Relaxed surfaces of N3W2In2 (P-6m2)

Miller indices refer to the conventional cell with roughly a = 2.9 Å, c = 12.7 Å. A slab's termination, or an adsorbate's site, needn't be the most stable one. Unless it was free, the lattice is the bulk crystal's, which may come from another functional.

A (0001) slab (2 In, 3 N and 2 W atoms), relaxed in r2SCAN+rVV10:
7
Lattice="2.9234 0 0 -1.4617 2.5318 0 0 0 24.3652" pbc="T T F"
In 0 0 7.352
N 0 0 9.569
W 0 1.688 10.77
N 0 0 12.183
W 0 1.688 13.596
N 0 0 14.796
In 0 0 17.013

A (10-12) slab (20 In, 30 N and 20 W atoms), relaxed in r2SCAN+rVV10 with the first 26 atoms held:
70
Lattice="5.8469 0 0 0 13.7201 0 0 0 26.5053" pbc="T T F"
N 1.462 10.917 11.499
N 4.385 10.917 11.499
W 0 9.293 11.762
W 2.923 9.293 11.762
In 0 5.51 12.076
In 2.923 5.51 12.076
N 1.462 13.346 12.464
N 4.385 13.346 12.464
W 0 11.918 12.805
W 2.923 11.918 12.805
N 0 7.554 12.888
N 2.923 7.554 12.888
In 1.462 1.67 13.275
In 4.385 1.67 13.275
N 0 9.983 13.852
N 2.923 9.983 13.852
W 1.462 8.358 14.115
W 4.385 8.358 14.115
In 1.462 4.575 14.429
In 4.385 4.575 14.429
N 0 12.411 14.817
N 2.923 12.411 14.817
N 1.462 6.619 15.241
N 4.385 6.619 15.241
W 1.462 10.984 15.158
W 4.385 10.984 15.158
In 1.46 8.224 6.828
N 4.385 13.502 7.041
N 1.461 1.019 7.581
In 1.463 3.261 7.773
In 4.387 3.892 7.934
W 0.062 13.552 8.156
W 2.861 13.551 8.156
N 0.016 9.332 8.291
N 2.904 9.334 8.291
N 0.015 11.799 9.241
N 2.905 11.799 9.241
W 4.383 10.082 9.302
In 4.387 6.584 9.396
W 1.46 10.174 9.406
In 1.463 6.49 9.503
N 2.946 0.489 10.061
N 5.824 0.489 10.061
N 4.385 8.473 10.542
W 1.461 12.79 10.49
W 4.385 12.768 10.477
In 2.934 2.64 10.63
In 5.836 2.64 10.63
N 1.462 8.485 10.568
In 0.023 0.624 15.849
In 2.902 0.623 15.851
N 1.462 9.048 16.152
N 4.385 9.062 16.153
W 0 7.462 16.431
W 2.924 7.462 16.431
In 0.024 3.656 17.142
In 2.9 3.655 17.144
N 1.462 11.481 17.132
N 4.385 11.499 17.105
W 2.931 10.097 17.406
W 5.84 10.097 17.406
N 2.924 5.808 17.771
N 5.846 5.808 17.771
N 2.928 8.272 18.411
N 5.843 8.272 18.411
In 4.389 1.171 18.487
W 1.462 6.869 18.715
W 4.385 6.865 18.713
In 1.461 12.861 18.902
In 4.385 11.608 19.456

A (10-13) slab (20 In, 30 N and 20 W atoms), relaxed in r2SCAN+rVV10 with the first 26 atoms held:
70
Lattice="5.8469 0 0 1.4617 14.8422 0 0 0 25.6158" pbc="T T F"
W 2.923 8.014 10.885
W 5.847 8.014 10.885
N 1.462 9.66 10.882
N 4.385 9.66 10.882
In 1.462 0.248 11.17
In 4.385 0.248 11.17
N 2.923 6.119 11.72
N 5.847 6.119 11.72
N 1.462 11.905 12.22
N 4.385 11.905 12.22
W 2.923 10.441 12.33
W 5.847 10.441 12.33
In 1.462 2.934 12.77
In 4.385 2.934 12.77
W 1.462 6.719 13.06
W 4.385 6.719 13.06
N 2.923 8.364 13.058
N 5.847 8.364 13.058
In 1.462 13.794 13.345
In 4.385 13.794 13.345
N 1.462 4.823 13.895
N 4.385 4.823 13.895
N 2.923 10.609 14.395
N 5.847 10.609 14.395
W 1.462 9.146 14.505
W 4.385 9.146 14.505
N 4.395 12.964 6.905
In 4.621 6.44 7.485
N 5.803 8.642 7.553
N 1.477 14.082 7.693
In 1.671 5.814 7.951
W 2.879 12.792 8.02
W 5.903 12.829 8.048
In 5.883 1.359 8.396
In 2.959 1.817 8.712
W 1.393 9.242 8.719
N 2.906 10.838 8.731
W 4.418 9.255 8.753
N 5.867 10.922 8.828
N 1.472 7.418 9.563
N 4.373 7.405 9.581
N 2.947 13.144 10.001
N 5.835 13.152 10.039
W 1.473 11.665 10.195
W 4.379 11.668 10.185
In 2.944 4.365 10.41
In 5.849 4.35 10.358
In 2.914 1.591 15.225
In 5.857 1.588 15.232
W 2.914 5.456 15.191
W 5.856 5.457 15.189
N 1.463 7.081 15.183
N 4.382 7.091 15.176
In 2.922 12.422 15.663
In 5.846 12.511 15.692
N 2.929 3.616 16.142
N 5.839 3.618 16.14
W 2.917 7.848 16.559
W 5.852 7.847 16.555
N 1.464 9.273 16.597
N 4.384 9.252 16.632
W 4.384 4.432 17.285
N 2.944 5.896 17.281
N 5.825 5.897 17.278
W 1.461 4.374 17.43
In 4.388 0.136 17.639
In 1.468 10.991 18.059
In 4.382 10.996 18.064
In 1.459 1.111 18.289
N 1.455 3.241 18.816

A (10-12) slab (10 In, 15 N and 10 W atoms), relaxed in r2SCAN+rVV10 with the first 14 atoms held:
35
Lattice="2.9234 0 0 0 13.7201 0 0 0 26.1914" pbc="T T F"
In 0 2.604 10.922
N 1.462 10.917 11.499
W 0 9.293 11.762
In 0 5.51 12.076
N 1.462 13.346 12.464
W 0 11.918 12.805
N 0 7.554 12.888
In 1.462 1.67 13.275
N 0 9.983 13.852
W 1.462 8.358 14.115
In 1.462 4.575 14.429
N 0 12.411 14.817
N 1.462 6.619 15.241
W 1.462 10.984 15.158
In 0 7.691 6.906
N 1.462 1.041 7.62
In 1.462 3.337 8.073
W 0 13.698 8.237
N 0 9.397 8.266
N 0 11.844 9.244
W 1.462 10.177 9.363
In 1.462 6.502 9.517
N 0 0.511 10.14
N 1.462 8.503 10.534
W 1.462 12.782 10.504
In 0 0.694 15.8
N 1.462 9.05 16.142
W 0 7.44 16.429
In 0 3.63 17.121
N 1.462 11.439 17.221
W 0 10.043 17.363
N 0 5.786 17.737
N 0 8.262 18.404
In 1.462 13.368 18.394
W 1.462 6.833 18.702

A (10-13) slab (10 In, 15 N and 10 W atoms), relaxed in r2SCAN+rVV10 with the first 14 atoms held:
35
Lattice="2.9234 0 0 1.4617 14.8422 0 0 0 25.0656" pbc="T T F"
In 2.923 4.229 10.595
W 2.923 8.014 10.885
N 1.462 9.66 10.882
In 1.462 0.248 11.17
N 2.923 6.119 11.72
N 1.462 11.905 12.22
W 2.923 10.441 12.33
In 1.462 2.934 12.77
W 1.462 6.719 13.06
N 2.923 8.364 13.058
In 1.462 13.794 13.345
N 1.462 4.823 13.895
N 2.923 10.609 14.395
W 1.462 9.146 14.505
N 2.923 8.54 7.546
In 1.462 6.318 7.598
N 1.462 14.061 7.651
W 2.923 12.928 8.11
In 2.923 1.455 8.456
W 1.462 9.238 8.671
N 2.923 10.935 8.781
N 1.462 7.397 9.591
N 2.923 13.149 10.065
W 1.462 11.656 10.189
W 2.923 5.448 15.201
N 1.462 7.083 15.175
In 2.923 1.606 15.254
In 2.923 12.445 15.674
N 2.923 3.61 16.198
W 2.923 7.863 16.545
N 1.462 9.269 16.61
W 1.462 4.465 17.343
N 2.923 5.927 17.282
In 1.462 0.063 17.647
In 1.462 10.957 18.096

A (20-23) slab (18 In, 27 N and 18 W atoms), relaxed in r2SCAN+rVV10 with the first 24 atoms held:
63
Lattice="2.9234 0 0 1.4617 26.6101 0 0 0 27.1932" pbc="T T F"
W 2.923 9.904 11.576
N 2.923 21.938 11.637
N 1.462 14.003 11.916
In 2.923 6.163 12.223
W 2.923 12.611 12.382
N 2.923 24.442 12.383
In 1.462 16.111 12.544
W 1.462 22.848 12.789
N 2.923 8.271 12.851
N 1.462 0.337 13.129
In 1.462 19.107 13.436
N 2.923 10.776 13.597
W 1.462 25.555 13.595
In 1.462 2.444 13.757
W 1.462 9.181 14.002
N 1.462 21.215 14.064
N 2.923 13.28 14.342
In 1.462 5.441 14.649
W 1.462 11.889 14.809
N 1.462 23.719 14.81
In 2.923 15.388 14.97
W 2.923 22.125 15.215
N 1.462 7.549 15.277
N 1.462 26.224 15.556
In 2.923 8.015 6.874
N 2.923 9.76 8.091
In 1.462 20.915 8.133
N 2.923 12.156 9.005
W 1.462 10.629 9.16
N 1.462 22.715 9.285
In 1.462 6.98 9.588
N 2.923 14.661 9.566
In 2.923 16.788 9.742
W 1.462 13.36 9.974
N 1.462 25.103 10.206
N 1.462 9.022 10.43
W 2.923 23.56 10.362
N 2.923 0.997 10.768
In 2.923 19.896 10.778
In 2.923 3.125 10.965
N 1.462 11.489 11.223
W 2.923 26.306 11.179
N 1.462 10.066 15.99
W 2.923 24.846 15.985
In 2.923 18.33 16.19
In 2.923 1.677 16.367
W 2.923 8.472 16.379
N 2.923 20.522 16.583
N 1.462 12.569 16.76
W 2.923 11.188 17.183
N 2.923 23.038 17.151
In 2.923 4.664 17.376
W 1.462 21.535 17.538
In 1.462 14.646 17.553
N 2.923 6.864 17.737
N 2.923 25.455 18.009
N 2.923 9.374 18.328
W 1.462 24.096 18.286
W 1.462 7.87 18.704
In 1.462 0.863 19.014
N 2.923 11.799 19.192
W 1.462 10.423 19.47
In 2.923 13.763 20.26

A (10-11) slab (10 In, 15 N and 10 W atoms), relaxed in r2SCAN+rVV10 with the first 13 atoms held:
35
Lattice="2.9234 0 0 1.4617 13.0004 0 0 0 26.7133" pbc="T T F"
N 2.923 1.577 11.299
W 2.923 10.465 11.343
In 2.923 3.734 11.728
W 1.462 0.235 11.893
In 2.923 6.801 12.337
N 2.923 8.958 12.765
N 2.923 11.521 13.274
N 1.462 1.084 13.783
W 1.462 9.972 13.827
In 1.462 3.241 14.211
W 1.462 12.742 14.377
In 1.462 6.308 14.82
N 1.462 8.465 15.248
In 2.923 8.152 6.83
N 2.923 10.018 7.871
N 2.923 12.477 8.578
N 1.462 2.021 8.896
In 1.462 4.157 8.893
W 1.462 10.964 8.866
W 2.923 0.763 9.426
In 1.462 7.365 9.594
N 1.462 9.484 10.284
N 1.462 12.014 10.846
N 1.462 11.036 15.722
N 2.923 0.595 16.259
W 2.923 9.486 16.258
W 2.923 12.263 16.808
In 2.923 2.733 16.876
In 2.923 5.784 17.619
N 2.923 8.008 17.754
N 2.923 10.559 18.112
W 1.462 9.095 18.628
N 1.462 0.048 18.758
W 1.462 11.71 19.153
In 1.462 2.132 19.602

A (11-23) slab (16 In, 24 N and 16 W atoms), relaxed in r2SCAN+rVV10:
56
Lattice="5.0636 0 0 2.5318 13.4845 0 0 0 27.546" pbc="T T F"
In 5.032 6.922 7.282
N 5.116 8.92 8.308
W 6.629 10.025 8.692
In 2.502 6.427 8.875
N 5.177 11.348 9.007
In 2.496 2.63 9.07
W 6.624 12.691 9.219
N 2.586 0.384 9.279
N 2.561 8.56 9.706
W 4.225 9.717 9.944
N 2.597 11.092 10.288
In 5.045 6.118 10.483
W 4.224 12.493 10.489
N 5.092 0.17 10.711
In 5.032 2.436 10.714
N 5.064 8.264 11.137
W 6.775 9.428 11.384
N 5.074 10.811 11.689
W 6.774 12.205 11.932
In 2.522 5.776 12.079
N 5.064 13.376 12.147
In 2.514 2.125 12.333
N 2.535 7.955 12.562
W 4.219 9.142 12.791
N 2.542 10.534 13.076
W 4.219 11.93 13.341
In 5.052 5.48 13.616
N 2.536 13.113 13.583
In 5.052 1.825 13.931
N 5.068 7.677 13.963
W 1.687 8.859 14.205
N 5.073 10.255 14.47
W 6.751 11.648 14.755
N 5.067 12.834 14.984
In 2.514 5.18 15.213
N 2.532 7.413 15.399
In 2.522 1.529 15.467
W 4.242 8.585 15.614
N 2.542 9.978 15.857
W 4.243 11.361 16.162
N 2.532 12.525 16.409
In 5.032 4.869 16.832
N 5.092 7.135 16.835
In 5.045 1.187 17.063
W 1.692 8.296 17.057
N 5.129 9.697 17.258
W 6.757 11.073 17.602
N 5.093 12.229 17.84
N 2.586 6.921 18.267
W 4.093 8.098 18.327
In 2.496 4.675 18.476
N 2.645 9.441 18.539
In 2.502 0.878 18.671
W 4.098 10.765 18.854
N 2.584 11.869 19.238
In 5.032 0.383 20.264

A (11-23) slab (24 In, 36 N and 24 W atoms), relaxed in r2SCAN+rVV10:
84
Lattice="5.0636 0 0 2.5318 13.4845 0 0 0 33.0751" pbc="T T F"
In 5.014 7.95 6.729
N 5.111 9.661 8.186
In 2.49 7.211 8.3
W 6.62 10.699 8.72
N 5.169 11.964 9.212
N 2.56 9.126 9.522
W 6.621 13.266 9.598
N 2.563 0.918 9.807
In 2.499 3.138 9.818
In 5.041 6.686 9.809
W 4.223 10.234 9.925
N 2.592 11.541 10.449
W 4.222 12.889 10.841
N 5.067 8.64 10.91
N 5.093 0.524 11.202
In 2.525 6.138 11.299
W 6.773 9.757 11.313
In 5.035 2.773 11.379
N 5.079 11.076 11.806
W 6.773 12.418 12.23
N 2.538 8.147 12.279
N 2.535 0.061 12.598
In 5.064 5.639 12.75
W 4.22 9.283 12.669
In 2.521 2.27 12.952
N 2.543 10.617 13.146
N 5.073 7.672 13.633
W 4.221 11.957 13.593
W 1.686 8.81 14.031
N 2.54 13.093 13.987
In 2.538 5.138 14.198
In 5.065 1.775 14.459
N 5.064 10.148 14.499
N 2.539 7.203 14.999
W 6.75 11.49 14.959
N 5.072 12.629 15.349
W 4.219 8.34 15.392
In 5.072 4.634 15.663
In 2.537 1.275 15.947
N 2.532 9.68 15.858
W 4.219 11.019 16.321
N 5.072 6.732 16.359
N 2.541 12.156 16.716
W 1.688 7.869 16.754
In 2.537 4.128 17.128
N 5.064 9.208 17.218
In 5.072 0.769 17.412
N 2.541 6.259 17.726
W 6.751 10.548 17.683
W 4.218 7.398 18.116
N 5.071 11.685 18.076
In 5.065 3.628 18.617
N 2.532 8.739 18.576
In 2.538 0.266 18.877
W 4.218 10.078 19.044
N 5.072 5.795 19.088
N 2.541 11.216 19.442
W 1.689 6.931 19.482
N 5.075 8.271 19.929
In 2.521 3.133 20.123
In 2.532 13.249 20.325
W 6.752 9.605 20.406
N 2.535 5.342 20.477
W 4.241 6.47 20.845
N 5.07 10.741 20.796
N 2.547 7.811 21.269
In 5.035 2.63 21.696
W 4.242 9.131 21.762
In 5.057 12.749 21.777
N 5.093 4.88 21.873
W 1.691 5.999 22.234
N 2.535 10.248 22.166
N 5.124 7.347 22.626
W 1.692 8.654 23.15
In 2.499 2.265 23.257
N 2.563 4.485 23.268
In 2.509 12.202 23.266
W 4.089 5.622 23.477
N 5.092 9.762 23.553
N 2.637 6.924 23.864
W 4.088 8.189 24.355
In 5.021 11.676 24.775
N 2.58 9.227 24.889
In 2.482 10.937 26.346

A (10-10) slab (10 In, 15 N and 10 W atoms), relaxed in r2SCAN+rVV10 with the first 14 atoms held:
35
Lattice="2.9234 0 0 0 12.7515 0 0 0 25.7111" pbc="T T F"
W 0 1.412 10.746
W 0 11.339 10.746
N 0 0 12.434
N 0 2.613 12.434
In 0 4.813 12.434
In 0 7.939 12.434
N 0 10.138 12.434
W 1.462 1.412 13.277
W 1.462 11.339 13.277
N 1.462 0 14.965
N 1.462 2.613 14.965
In 1.462 4.813 14.965
In 1.462 7.939 14.965
N 1.462 10.138 14.965
In 0 4.609 6.769
In 0 8.143 6.769
N 0 2.562 7.459
N 0 10.19 7.459
N 0 0 7.634
W 1.462 1.427 8.221
W 1.462 11.325 8.221
In 1.462 4.776 9.635
In 1.462 7.976 9.635
N 1.462 2.586 9.914
N 1.462 10.166 9.914
N 1.462 0 9.954
W 0 1.417 15.763
W 0 11.335 15.763
N 0 0 17.373
N 0 2.566 17.514
N 0 10.185 17.514
In 0 4.778 17.841
In 0 7.974 17.841
W 1.462 1.334 18.166
W 1.462 11.417 18.166

A (11-20) slab (16 In, 24 N and 16 W atoms), relaxed in r2SCAN+rVV10:
56
Lattice="5.0636 0 0 0 12.7515 0 0 0 24.9721" pbc="T T F"
In 5.024 4.673 6.876
In 5.024 8.078 6.876
N 0.05 2.52 7.401
N 0.05 10.232 7.401
N 0.113 0 7.616
W 1.564 1.363 7.567
W 1.564 11.389 7.567
In 2.492 4.783 8.43
In 2.492 7.969 8.43
N 2.596 0 8.926
W 4.225 1.407 8.859
N 2.564 2.583 8.851
N 2.564 10.169 8.851
W 4.225 11.344 8.859
In 5.048 4.808 10.115
In 5.048 7.943 10.115
W 1.712 1.409 10.329
N 0.004 2.595 10.312
N 0.004 10.157 10.312
W 1.712 11.343 10.329
N 0.015 0 10.359
In 2.52 4.826 11.679
In 2.52 7.926 11.679
N 2.543 0 11.775
W 4.222 1.415 11.765
N 2.541 2.616 11.771
N 2.541 10.135 11.771
W 4.222 11.337 11.765
N 0.011 0 13.197
W 1.69 1.415 13.207
N 0.01 2.616 13.201
N 0.01 10.135 13.201
W 1.69 11.337 13.207
In 5.052 4.826 13.293
In 5.052 7.926 13.293
N 2.547 0 14.613
W 4.243 1.409 14.643
W 4.243 11.343 14.643
N 2.535 2.595 14.66
N 2.535 10.157 14.66
In 2.517 4.808 14.857
In 2.517 7.943 14.857
N 0.064 0 16.046
W 1.693 1.407 16.113
N 0.032 2.583 16.121
N 0.032 10.169 16.121
W 1.693 11.344 16.113
In 5.024 4.783 16.542
In 5.024 7.969 16.542
N 2.645 0 17.356
W 4.096 1.363 17.405
W 4.096 11.389 17.405
N 2.582 2.52 17.571
N 2.582 10.232 17.571
In 2.492 4.673 18.096
In 2.492 8.078 18.096
